Relaxed structures: Fm-3m CsF(100) on P41212 SiO2(101)

7 cells of CsF(100) on 3 of SiO2(101), with [01-3] along [1-1-1]; the film is strained by +4.4% and −2.9% in the plane and +0.0% along its normal. The learned potential PET-MAD placed the film on the substrate, for up to three pairs of terminations. DFT then relaxed up to 6 Å on each side of the interface, with the rest of the substrate held and the rest of the film rigid, and the same atoms of each slab alone.

The interface (49 Cs, 49 F, 120 O and 60 Si atoms), relaxed in r2SCAN+rVV10:
278
Lattice="4.9536 8.4577 0 -9.9073 8.4577 0 0 0 53.76" pbc="T T F"
O -1.046 5.023 6.577
O -6 13.48 6.577
O -1.047 13.48 6.577
O -5.987 7.579 7.731
O -1.033 7.579 7.731
O 3.921 7.579 7.731
Si -5.699 5.911 7.793
Si -0.746 5.911 7.793
Si -5.699 14.369 7.793
O -4.131 5.942 8.333
O 0.823 5.942 8.333
O -4.131 14.4 8.333
O -0.398 1.629 8.543
O -7.79 9.314 8.543
O -2.837 9.314 8.543
O 2.117 9.314 8.543
O -5.352 10.087 8.543
O -0.398 10.087 8.543
Si 1.109 2.041 8.65
Si -3.845 10.499 8.65
Si 1.109 10.499 8.65
Si -6.271 8.712 8.778
Si -1.317 8.712 8.778
Si 3.637 8.712 8.778
O -3.382 3.469 8.995
O 1.571 3.469 8.995
O -3.382 11.927 8.995
O -1.627 5.465 9.154
O -6.581 13.923 9.154
O -1.627 13.923 9.154
Si -3.174 5.123 9.287
Si 1.779 5.123 9.287
Si -3.174 13.581 9.287
O -6.119 8.297 10.321
O -1.165 8.297 10.321
O 3.789 8.297 10.321
O -3.632 5.317 10.812
O 1.321 5.317 10.812
O -3.632 13.775 10.812
O -1.3 1.9 11.861
Si -5.92 8.776 11.859
Si -0.966 8.776 11.859
Si 3.987 8.776 11.859
O -6.254 10.358 11.861
O -1.3 10.358 11.861
Si -3.989 4.868 12.301
Si 0.964 4.868 12.301
O -9.338 8.535 12.29
O -4.385 8.535 12.29
O 0.569 8.535 12.29
Si -3.989 13.326 12.301
O -0.569 4.381 12.394
O -5.523 12.838 12.394
O -0.569 12.838 12.394
O -3.046 3.646 12.767
O 1.908 3.646 12.767
O -3.046 12.104 12.767
Si -1.512 3.158 12.86
O -6.862 7.95 12.871
O -1.908 7.95 12.871
O 3.046 7.95 12.871
Si -6.466 11.616 12.86
Si -1.513 11.616 12.86
O -3.779 6.131 13.28
O 1.174 6.131 13.28
Si -8.395 7.708 13.305
Si -3.441 7.708 13.305
Si 1.513 7.708 13.305
O -3.779 14.589 13.28
O -1.174 2.687 14.365
O -6.128 11.144 14.365
O -1.174 11.144 14.365
O -8.605 8.242 14.811
O -3.651 8.242 14.811
O 1.303 8.242 14.811
Si -0.964 3.22 15.872
O -1.302 4.797 15.896
Si -5.918 11.678 15.872
Si -0.964 11.678 15.872
O -6.256 13.255 15.896
O -1.302 13.255 15.896
O 0.569 2.978 16.305
Si -8.943 7.77 16.316
Si -3.989 7.77 16.316
Si 0.964 7.77 16.316
O -4.385 11.436 16.305
O 0.569 11.436 16.305
O -5.523 7.282 16.409
O -0.569 7.282 16.409
O -5.523 15.74 16.409
O -3.046 6.547 16.782
O 1.908 6.547 16.782
O -3.046 15.005 16.782
O -1.908 2.393 16.886
Si -6.466 6.06 16.875
Si -1.513 6.06 16.875
Si 3.441 6.06 16.875
O -6.862 10.851 16.886
O -1.908 10.851 16.886
O -8.733 9.033 17.295
O -3.779 9.033 17.295
O 1.174 9.033 17.295
Si -8.395 10.609 17.32
Si -3.441 10.61 17.32
Si 1.512 10.61 17.32
O -6.128 5.588 18.381
O -1.174 5.588 18.381
O -6.128 14.045 18.381
O 1.302 2.685 18.826
O -3.651 11.143 18.826
O 1.302 11.143 18.826
Si -5.918 6.121 19.887
Si -0.964 6.121 19.887
O -6.256 7.698 19.911
O -1.303 7.698 19.911
O 3.651 7.698 19.911
Si -5.918 14.579 19.887
Si 0.964 2.213 20.331
O -4.385 5.879 20.32
O 0.569 5.879 20.32
Si -3.989 10.671 20.331
Si 0.964 10.671 20.331
O -4.385 14.337 20.32
O -0.569 1.726 20.424
O -5.523 10.183 20.424
O -0.569 10.183 20.424
O -7.999 9.449 20.797
O -3.046 9.449 20.797
O 1.908 9.449 20.797
O -1.908 5.295 20.901
O 3.046 5.295 20.901
Si -6.466 8.961 20.89
Si -1.513 8.961 20.89
Si 3.441 8.961 20.89
O -1.908 13.752 20.901
O -3.804 3.483 21.32
O 1.171 3.477 21.308
Si -3.438 5.059 21.342
Si 1.513 5.053 21.347
O -3.758 11.929 21.319
Si -3.446 13.513 21.327
O -6.109 8.479 22.368
O -1.207 8.504 22.392
O 3.8 8.519 22.39
O -3.645 14.015 22.847
O -3.625 5.575 22.866
O 1.342 5.551 22.867
Si -5.781 8.778 23.921
Si -0.759 8.79 23.907
Si 4.149 8.824 23.946
O 0.771 8.399 24.062
O -4.214 8.492 24.133
O -0.898 10.464 24.089
O -1.097 1.957 24.197
O -9.164 8.472 24.19
O -6.119 10.347 24.2
Si -3.94 13.512 24.346
Si -3.768 5.148 24.412
Si 1.079 5.051 24.383
Si -1.379 11.89 24.423
O -0.453 4.527 24.477
O -5.398 12.867 24.48
O -5.347 4.624 24.582
O -2.895 12.214 24.605
O -2.918 3.818 24.758
O 1.998 3.76 24.756
O -6.695 7.822 24.824
O 3.211 7.929 24.889
O -1.746 8.108 24.946
Si -1.392 3.32 24.959
Si -6.405 11.708 24.965
O 1.325 6.231 25.43
O -3.546 6.332 25.449
Si -8.244 7.827 25.407
Si 1.641 7.866 25.385
Si -3.327 8.006 25.441
O -3.671 14.646 25.413
F -1.179 3.132 26.529
F -6.175 11.51 26.532
O 1.277 8.652 26.664
O -8.399 8.475 26.801
O -3.631 8.764 26.756
Cs -0.673 7.707 28.622
Cs -6.129 8.438 28.618
Cs 1.429 3.809 28.75
Cs -4.783 15.277 28.783
Cs -4.385 4.944 28.934
Cs 2.638 9.663 28.927
Cs -2.912 10.904 28.901
F -2.187 13.904 29.043
F 2.168 6.56 29.204
F -0.184 10.589 29.162
F 0.509 1.286 29.398
F -3.441 7.507 29.463
F 1.411 3.959 31.829
F -6.32 8.896 31.845
F -4.237 5.001 31.938
F -2.925 11.199 31.868
Cs -2.092 14.235 31.926
F -4.919 14.753 31.948
Cs -1.401 4.57 32.03
Cs 2.151 6.983 31.974
F -0.681 7.494 31.976
F 2.804 10.087 31.983
Cs -0.061 10.515 32.026
Cs -3.522 8.154 32.079
Cs -9.191 9.353 32.067
Cs -5.698 11.84 32.056
Cs 1.413 3.942 34.96
F -1.418 4.546 34.96
Cs -4.249 5.15 34.96
F 2.12 6.962 34.96
Cs -0.71 7.567 34.96
F -3.541 8.171 34.96
Cs -6.372 8.775 34.96
F -9.202 9.379 34.96
Cs 2.828 9.983 34.96
F -0.003 10.587 34.96
Cs -2.833 11.191 34.96
F -5.664 11.795 34.96
F -2.126 14.212 34.96
Cs -4.956 14.816 34.96
F 1.413 3.942 37.936
Cs -1.418 4.546 37.936
F -4.249 5.15 37.936
Cs 2.12 6.962 37.936
F -0.71 7.567 37.936
Cs -3.541 8.171 37.936
F -6.372 8.775 37.936
Cs -9.202 9.379 37.936
F 2.828 9.983 37.936
Cs -0.003 10.587 37.936
F -2.833 11.191 37.936
Cs -5.664 11.795 37.936
Cs -2.126 14.212 37.936
F -4.956 14.816 37.936
Cs 1.413 3.942 40.913
F -1.418 4.546 40.913
Cs -4.249 5.15 40.913
F 2.12 6.962 40.913
Cs -0.71 7.567 40.913
F -3.541 8.171 40.913
Cs -6.372 8.775 40.913
F -9.202 9.379 40.913
Cs 2.828 9.983 40.913
F -0.003 10.587 40.913
Cs -2.833 11.191 40.913
F -5.664 11.795 40.913
F -2.126 14.212 40.913
Cs -4.956 14.816 40.913
Cs -1.41 4.554 43.896
Cs 2.129 6.971 43.896
Cs -3.533 8.179 43.896
Cs -9.194 9.387 43.896
Cs 0.006 10.596 43.896
Cs -5.656 11.804 43.896
Cs -2.117 14.22 43.896
F 1.41 3.939 43.956
F -4.251 5.147 43.956
F -0.713 7.564 43.956
F -6.374 8.772 43.956
F 2.825 9.98 43.956
F -2.836 11.188 43.956
F -4.959 14.813 43.956
F -1.423 4.542 46.792
F 2.116 6.959 46.792
F -3.546 8.167 46.792
F -9.207 9.375 46.792
F -0.007 10.583 46.792
F -5.668 11.792 46.792
F -2.13 14.208 46.792
Cs 1.412 3.941 46.9
Cs -4.25 5.149 46.9
Cs -0.711 7.566 46.9
Cs -6.373 8.774 46.9
Cs 2.827 9.982 46.9
Cs -2.834 11.191 46.9
Cs -4.957 14.815 46.9

The strained slab of Fm-3m CsF(100) alone (49 Cs and 49 F atoms), relaxed in r2SCAN+rVV10:
98
Lattice="4.9536 8.4577 0 -9.9073 8.4577 0 0 0 32" pbc="T T F"
Cs 1.437 4.039 7.037
Cs -4.217 5.253 7.032
Cs -0.678 7.666 7.018
Cs -6.344 8.867 7.023
Cs 2.856 10.093 7.023
Cs -2.805 11.286 7.03
Cs -4.936 14.904 7.026
F -1.393 4.652 7.139
F 2.146 7.066 7.147
F -3.513 8.273 7.135
F -9.178 9.473 7.136
F 0.02 10.684 7.133
F -5.644 11.896 7.139
F -2.105 14.306 7.135
F 1.425 4.011 9.979
F -4.231 5.216 9.989
F -0.692 7.645 9.977
Cs -3.519 8.241 10.049
F -6.355 8.842 9.983
Cs -9.184 9.432 10.049
F 2.848 10.061 9.976
Cs 0.019 10.657 10.045
F -2.821 11.262 9.98
Cs -5.646 11.858 10.05
Cs -2.107 14.28 10.042
F -4.944 14.883 9.978
Cs -1.396 4.62 10.055
Cs 2.136 7.036 10.054
Cs 1.446 4.022 13.042
F -1.384 4.626 13.042
Cs -4.215 5.23 13.042
F 2.154 7.042 13.042
Cs -0.677 7.646 13.042
F -3.507 8.251 13.042
Cs -6.338 8.855 13.042
F -9.169 9.459 13.042
Cs 2.862 10.063 13.042
F 0.031 10.667 13.042
Cs -2.8 11.271 13.042
F -5.63 11.875 13.042
F -2.092 14.292 13.042
Cs -4.923 14.896 13.042
F 1.446 4.022 16.019
Cs -1.384 4.626 16.019
F -4.215 5.23 16.019
Cs 2.154 7.042 16.019
F -0.677 7.646 16.019
Cs -3.507 8.251 16.019
F -6.338 8.855 16.019
Cs -9.169 9.459 16.019
F 2.862 10.063 16.019
Cs 0.031 10.667 16.019
F -2.8 11.271 16.019
Cs -5.63 11.875 16.019
Cs -2.092 14.292 16.019
F -4.923 14.896 16.019
Cs 1.446 4.022 18.996
F -1.384 4.626 18.996
Cs -4.215 5.23 18.996
F 2.154 7.042 18.996
Cs -0.677 7.646 18.996
F -3.507 8.251 18.996
Cs -6.338 8.855 18.996
F -9.169 9.459 18.996
Cs 2.862 10.063 18.996
F 0.031 10.667 18.996
Cs -2.8 11.271 18.996
F -5.63 11.875 18.996
F -2.092 14.292 18.996
Cs -4.923 14.896 18.996
F 1.444 4.019 22.039
Cs -1.376 4.634 21.979
F -4.218 5.227 22.039
Cs 2.162 7.051 21.979
F -0.679 7.643 22.039
Cs -3.499 8.259 21.979
F -6.341 8.852 22.039
Cs -9.16 9.467 21.979
F 2.859 10.06 22.039
Cs 0.039 10.675 21.979
F -2.802 11.268 22.039
Cs -5.622 11.884 21.979
Cs -2.084 14.3 21.979
F -4.925 14.893 22.039
F -1.389 4.622 24.874
F 2.15 7.038 24.874
F -3.512 8.247 24.874
F -9.173 9.455 24.874
F 0.027 10.663 24.874
F -5.635 11.871 24.874
F -2.096 14.288 24.874
Cs 1.446 4.021 24.982
Cs -4.216 5.229 24.982
Cs -0.677 7.646 24.982
Cs -6.339 8.854 24.982
Cs 2.861 10.062 24.982
Cs -2.8 11.27 24.982
Cs -4.923 14.895 24.982
